Relaxed surfaces of TeSe5 (P1)

Miller indices refer to the conventional cell with roughly a = 6.7 Å, b = 6.9 Å, c = 6.8 Å, alpha = 116.0°, beta = 114.1°, gamma = 116.0°. A slab's termination, or an adsorbate's site, needn't be the most stable one. Unless it was free, the lattice is the bulk crystal's, which may come from another functional.

A (010) slab (20 Se and 4 Te atoms), relaxed in r2SCAN+rVV10 with the first 12 atoms held:
24
Lattice="6.6627 0 0 -2.7795 6.1631 0 0 0 29.1067" pbc="T T F"
Se 2.718 1.848 11.274
Te -0.888 2.855 11.721
Se 1.523 3.727 12.098
Se -2.362 5.584 12.839
Se 2.607 0.32 13.089
Se 5.737 1.236 13.689
Se 3.662 3.405 15.418
Te 0.056 4.412 15.865
Se 2.467 5.284 16.242
Se 1.361 0.977 16.983
Se 3.551 1.877 17.233
Se 0.018 2.792 17.833
Se 1.741 0.221 7.082
Te 4.839 1.258 7.527
Se 0.585 2.148 7.807
Se 3.341 4.023 8.693
Se -1.131 4.919 8.925
Se 2.017 5.852 9.529
Se -2.072 4.944 19.587
Te 0.991 5.982 20.048
Se 6.185 0.695 20.377
Se 2.287 2.586 21.244
Se 4.482 3.467 21.424
Se 1.01 4.434 22.049

A (010) slab (40 Se and 8 Te atoms), relaxed in r2SCAN+rVV10 with the first 22 atoms held:
48
Lattice="6.7609 0 0 -1.2827 12.1473 0 0 0 30.8359" pbc="T T F"
Se 3.306 2.836 13.003
Se -0.716 8.91 13.003
Te 5.707 5.709 13.45
Te 1.685 11.783 13.45
Se 5.511 3.153 13.828
Se 1.489 9.226 13.828
Se 2.039 5.931 14.568
Se 4.778 12.005 14.568
Se 1.959 3.565 14.818
Se 4.698 9.639 14.818
Se 1.507 0.336 15.418
Se 4.246 6.409 15.418
Se 4.337 1.336 17.147
Se 0.316 7.41 17.147
Te -0.023 4.209 17.594
Te 2.716 10.282 17.594
Se 6.542 1.652 17.972
Se 2.52 7.726 17.972
Se 3.07 4.431 18.712
Se -0.951 10.504 18.712
Se 2.99 2.065 18.962
Se 5.729 8.138 18.962
Se 1.779 10.332 7.688
Se 4.126 10.525 8.492
Se 2.241 4.366 8.798
Te 4.558 7.261 9.193
Te 1.934 1.126 9.287
Se 4.473 4.7 9.502
Se 0.545 10.643 9.577
Se 0.996 7.406 10.431
Se 5.079 1.451 10.474
Se 3.789 11.234 10.645
Se 0.931 5.045 10.652
Se 3.203 7.885 11.243
Se 0.555 1.837 11.282
Se 5.283 4.905 19.569
Se 1.24 10.959 19.572
Se 1.427 5.788 21.278
Se 5.222 0.03 21.35
Te 0.919 2.676 21.675
Te 3.739 8.754 21.748
Se 3.644 6.207 22.085
Se 0.65 0.118 22.213
Se 0.162 8.825 22.979
Se 3.104 2.821 23.059
Se 0.11 6.48 23.136
Se 3.76 0.593 23.156
Se 2.351 9.308 23.79

A (001) slab (20 Se and 4 Te atoms), relaxed in r2SCAN+rVV10 with the first 12 atoms held:
24
Lattice="6.6627 0 0 2.9393 6.1961 0 0 0 28.9557" pbc="T T F"
Se 3.357 2.744 11.252
Se 5.657 5.596 11.712
Se 5.547 3.246 12.039
Te 8.714 6.046 12.717
Se 2.014 3.525 13.098
Se 1.523 0.245 13.582
Se 4.301 1.13 15.374
Se 6.601 3.981 15.834
Se 6.491 1.632 16.161
Te 2.996 4.431 16.839
Se 2.958 1.911 17.219
Se 5.407 4.827 17.704
Se 2.412 4.464 7.045
Se 1.795 1.04 7.566
Se 4.615 4.872 7.779
Te 4.851 1.48 8.576
Se 7.778 5.138 8.894
Se 7.269 1.852 9.445
Se 8.155 5.763 19.535
Se 7.555 2.381 20.007
Se 0.786 0.019 20.257
Te 3.967 2.852 21.166
Se 3.931 0.311 21.395
Se 6.406 3.125 21.92

A (100) slab (20 Se and 4 Te atoms), relaxed in r2SCAN+rVV10 with the first 10 atoms held:
24
Lattice="6.7609 0 0 -2.9907 6.1714 0 0 0 28.9485" pbc="T T F"
Se -0.7 2.928 11.888
Se 1.507 3.852 12.197
Se -2.424 5.755 12.806
Se 2.772 0.371 13.205
Se 5.981 1.342 13.662
Te 3.999 3.683 15.287
Se 0.331 4.598 15.966
Se 2.538 5.523 16.275
Se 1.598 1.254 16.885
Se 3.803 2.042 17.283
Te 1.891 0.28 7.066
Se 5.063 1.257 7.754
Se 0.499 2.204 7.946
Se 3.301 4.089 8.721
Se -1.247 4.893 9.061
Se 1.992 5.884 9.558
Te 2.961 1.994 11.227
Se 0.256 3.006 17.742
Te -1.746 5.301 19.427
Se 4.364 0.095 20.095
Se -0.19 1.045 20.343
Se 2.603 2.926 21.165
Se 4.82 3.732 21.44
Se 1.35 4.762 21.906

A (02-1) slab (25 Se and 5 Te atoms), relaxed in r2SCAN+rVV10 with the first 12 atoms held:
30
Lattice="6.6627 0 0 -1.8355 8.7618 0 0 0 28.6091" pbc="T T F"
Se 3.551 5.868 12.529
Se 0.018 6.958 12.625
Se 1.361 4.957 12.734
Te 2.836 2.024 13.04
Se 5.247 2.972 12.96
Se 6.441 0.926 13.122
Se 6.331 0.438 15.444
Se 2.798 1.528 15.54
Se 2.305 8.289 15.649
Se -0.472 6.303 15.875
Se 0.722 4.257 16.037
Te 3.78 5.356 15.954
Se 1.569 5.03 7.178
Se 2.696 2.984 7.335
Te -0.865 4.212 7.253
Se 2.609 2.483 9.633
Se 5.747 3.615 9.723
Se 0.402 1.595 9.829
Se 2.475 8.325 9.931
Te 0.059 7.417 10.12
Se 3.632 6.28 10.202
Se 0.628 3.8 18.36
Se 3.785 4.91 18.45
Se 5.104 2.917 18.631
Se 2.349 0.89 18.808
Se 1.703 7.589 18.904
Te 4.75 8.733 18.869
Se 1.57 6.973 21.186
Se -0.622 6.143 21.312
Se 4.773 8.113 21.332

A (10-2) slab (25 Se and 5 Te atoms), relaxed in r2SCAN+rVV10 with the first 12 atoms held:
30
Lattice="6.8579 0 0 -1.8019 8.6146 0 0 0 28.4619" pbc="T T F"
Se 4.877 1.633 12.489
Se 1.193 2.711 12.524
Te 3.486 3.811 12.691
Se -0.401 5.595 12.891
Se 1.769 6.548 13.037
Se 5.065 7.52 13.043
Se 2.021 6.919 15.369
Se -1.663 7.997 15.405
Te 2.432 0.482 15.571
Se 5.403 2.266 15.771
Se 0.715 3.219 15.918
Se 4.011 4.191 15.924
Se 3.493 3.539 7.293
Se 2.216 5.49 7.318
Se 5.702 4.335 7.372
Se -0.923 4.926 9.65
Se 2.246 6.075 9.602
Te 4.579 7.133 9.777
Se 2.46 0.371 9.949
Se 4.648 1.276 10.16
Se 1.121 2.297 10.191
Se 0.923 3.521 18.251
Se 4.128 4.642 18.279
Te -0.428 5.693 18.579
Se 2.529 7.542 18.619
Se 2.982 0.888 18.824
Se 4.723 8.445 18.763
Se 6.724 0.155 21.096
Se 3.115 1.388 21.16
Te 5.46 2.319 21.361

A (01-1) slab (15 Se and 3 Te atoms), relaxed in r2SCAN+rVV10 with the first 6 atoms held:
18
Lattice="4.5263 0 0 1.3895 6.5162 0 0 0 30.0911" pbc="T T F"
Se 5.356 6.261 12.899
Se 0.435 1.771 13.654
Se 1.952 4.648 14.3
Se 3.848 2.122 15.722
Te 5.241 4.951 16.508
Se 0.474 0.655 17.192
Se 2.367 2.939 7.17
Se 3.325 4.974 7.846
Se 3.52 1.382 8.5
Se 2.282 5.316 9.945
Te 2.308 1.615 10.725
Se 3.454 3.844 11.404
Se 2.382 3.074 18.684
Se 3.349 5.132 19.415
Se 3.513 1.5 20.115
Se 2.211 5.464 21.458
Te 2.34 1.804 22.346
Se 3.378 4.073 22.944

A (2-10) slab (25 Se and 5 Te atoms), relaxed in r2SCAN+rVV10 with the first 12 atoms held:
30
Lattice="6.7609 0 0 -1.9596 8.8392 0 0 0 28.1881" pbc="T T F"
Se 1.598 5.006 12.516
Se 3.803 5.889 12.506
Se 0.251 6.961 12.463
Te 0.228 0.949 12.825
Se 5.529 3.037 12.852
Se 3.322 2.074 13.005
Se 3.242 1.486 15.311
Se 0.032 0.414 15.353
Se 2.629 8.37 15.363
Te 1.259 4.312 15.672
Se -0.201 6.401 15.7
Se 4.353 5.438 15.853
Te 2.885 3.074 7.153
Se 1.501 5.174 7.188
Se -0.699 4.272 7.342
Se 0.521 1.627 9.648
Se 2.742 2.494 9.615
Se -0.792 3.604 9.625
Se 2.529 8.461 9.889
Te 3.962 6.375 10.011
Se 0.323 7.53 10.145
Se 1.073 3.809 18.19
Se 4.333 4.898 18.154
Se 5.629 2.945 18.325
Se 2.815 0.945 18.524
Te 2.278 7.657 18.567
Se 0.584 0.013 18.705
Se -1.396 8.301 20.996
Se -0.173 6.325 21.089
Se 2.062 7.084 21.055

A (-111) slab (25 Se and 5 Te atoms), relaxed in r2SCAN+rVV10 with the first 14 atoms held:
30
Lattice="7.2845 0 0 1.9124 6.9712 0 0 0 31.2439" pbc="T T F"
Se 3.465 1.315 12.127
Se 7.698 2.85 12.34
Te 5.675 4.341 12.973
Se 3.193 6.254 13.832
Se 4.285 2.502 14.061
Se 1.842 4.596 14.863
Se 7.198 5.848 15.478
Se 2.234 0.411 15.691
Te 7.495 1.902 16.324
Se 5.013 3.816 17.183
Se 6.105 0.064 17.412
Se 3.662 2.158 18.214
Se 1.734 3.41 18.829
Se 5.967 4.944 19.042
Se 5.087 4.063 7.156
Se 3.696 2.495 8.196
Se 1.772 3.739 8.714
Se 5.953 5.333 8.94
Te 3.884 6.76 9.561
Se 6.745 1.719 10.492
Se 2.478 4.914 10.64
Se 5.391 0.073 11.516
Te 3.948 6.431 19.674
Se 6.823 1.393 20.547
Se 2.564 4.596 20.751
Se 7.377 6.7 21.55
Se 3.559 0.981 22.246
Se 7.775 2.45 22.45
Te 5.86 3.942 23.17
Se 4.383 2.141 24.152

A (1-11) slab (25 Se and 5 Te atoms), relaxed in r2SCAN+rVV10 with the first 14 atoms held:
30
Lattice="7.2288 0 0 1.5621 7.0612 0 0 0 31.1516" pbc="T T F"
Te 5.687 5.695 11.993
Se 1.487 4.037 12.349
Se 3.444 2.786 12.845
Se 5.982 0.675 13.797
Se 4.785 4.356 14.02
Se 7.343 2.36 14.859
Te 2.255 1.058 15.327
Se 6.846 6.462 15.683
Se 1.575 5.211 16.179
Se 4.112 3.099 17.131
Se 2.915 6.78 17.354
Se 5.474 4.784 18.192
Te 7.614 3.482 18.661
Se 3.415 1.825 19.017
Se 4.014 2.817 7.09
Se 5.317 4.52 8.057
Te 7.459 3.269 8.575
Se 3.311 1.548 8.947
Se 5.293 0.35 9.491
Se 2.199 5.339 10.481
Se 6.635 1.971 10.605
Se 3.55 6.995 11.537
Se 5.372 0.58 19.511
Se 2.298 5.543 20.5
Se 6.703 2.152 20.665
Se 2.079 0.149 21.582
Te 5.793 5.952 22.138
Se 1.614 4.243 22.357
Se 3.525 2.983 22.856
Se 4.857 4.514 24.033

A (11-1) slab (25 Se and 5 Te atoms), relaxed in r2SCAN+rVV10 with the first 14 atoms held:
30
Lattice="7.2845 0 0 -1.7315 7.0216 0 0 0 31.2146" pbc="T T F"
Se 4.833 3.152 12.214
Se 2.372 6.802 12.536
Se 1.553 4.602 13.092
Te 0.03 1.761 13.784
Se 3.481 3.641 14.104
Se 2.053 0.713 15.018
Se -0.632 5.623 15.54
Se 5.924 2.251 15.863
Se 5.105 0.052 16.419
Te 1.85 4.232 17.111
Se 5.301 6.112 17.431
Se 3.874 3.183 18.345
Se 2.92 1.072 18.867
Se 0.46 4.722 19.19
Te 1.95 3.893 7.147
Se 3.915 2.758 8.271
Se 2.949 0.674 8.835
Se 0.477 4.374 9.15
Se -0.284 2.161 9.746
Te 3.783 6.298 10.476
Se 1.658 1.209 10.738
Se 5.789 5.262 11.705
Se -0.343 2.521 19.746
Te 3.723 6.659 20.474
Se 1.583 1.585 20.746
Se 5.747 5.633 21.707
Se 4.911 3.485 22.286
Se 4.039 0.054 22.552
Se 1.582 4.891 23.043
Se 3.475 3.98 24.074

A (1-10) slab (15 Se and 3 Te atoms), relaxed in r2SCAN+rVV10 with the first 6 atoms held:
18
Lattice="4.5263 0 0 -1.5401 6.5831 0 0 0 29.8633" pbc="T T F"
Se -1.128 5.932 12.841
Se 3.816 1.353 13.58
Te 2.161 4.143 14.169
Se 0.285 1.668 15.719
Se 3.31 4.613 16.445
Se 3.698 0.024 17.022
Se 1.987 2.796 7.108
Se 0.929 4.809 7.824
Te 0.757 1.066 8.467
Se 1.881 5.121 9.979
Se 1.893 1.485 10.703
Se 0.754 3.498 11.297
Se 1.795 2.475 18.551
Se 0.699 4.507 19.296
Te 0.568 0.716 19.94
Se 1.736 4.76 21.406
Se 1.675 1.174 22.213
Se 0.628 3.215 22.755

A (1-21) slab (25 Se and 5 Te atoms), relaxed in r2SCAN+rVV10 with the first 12 atoms held:
30
Lattice="4.5263 0 0 -0.1506 11.2746 0 0 0 31.7514" pbc="T T F"
Te 3.701 3.269 12.894
Se 0.83 0.565 13.799
Se 3.698 6.839 14.106
Se 1.801 9.737 14.177
Se 0.324 4.826 14.618
Se 1.825 1.92 15.484
Te 0.564 8.867 16.229
Se 2.219 6.163 17.133
Se 0.712 1.163 17.441
Se 3.341 4.061 17.511
Se 1.713 10.425 17.952
Se 3.214 7.518 18.819
Se 2.208 0.674 7.191
Se 3.147 9.883 7.431
Se 3.274 2.026 8.782
Te 2.068 8.999 9.546
Se 3.853 6.222 10.448
Se 2.25 1.276 10.786
Se 0.435 4.159 10.876
Se 3.249 10.508 11.226
Se 0.267 7.607 12.136
Te 2.119 3.209 19.583
Se 3.793 0.472 20.469
Se 2.061 6.772 20.739
Se 0.229 9.644 20.861
Se 3.186 4.783 21.322
Se 0.296 1.819 22.126
Te 3.613 8.794 22.971
Se 3.768 1.141 24.098
Se 0.198 10.415 24.607
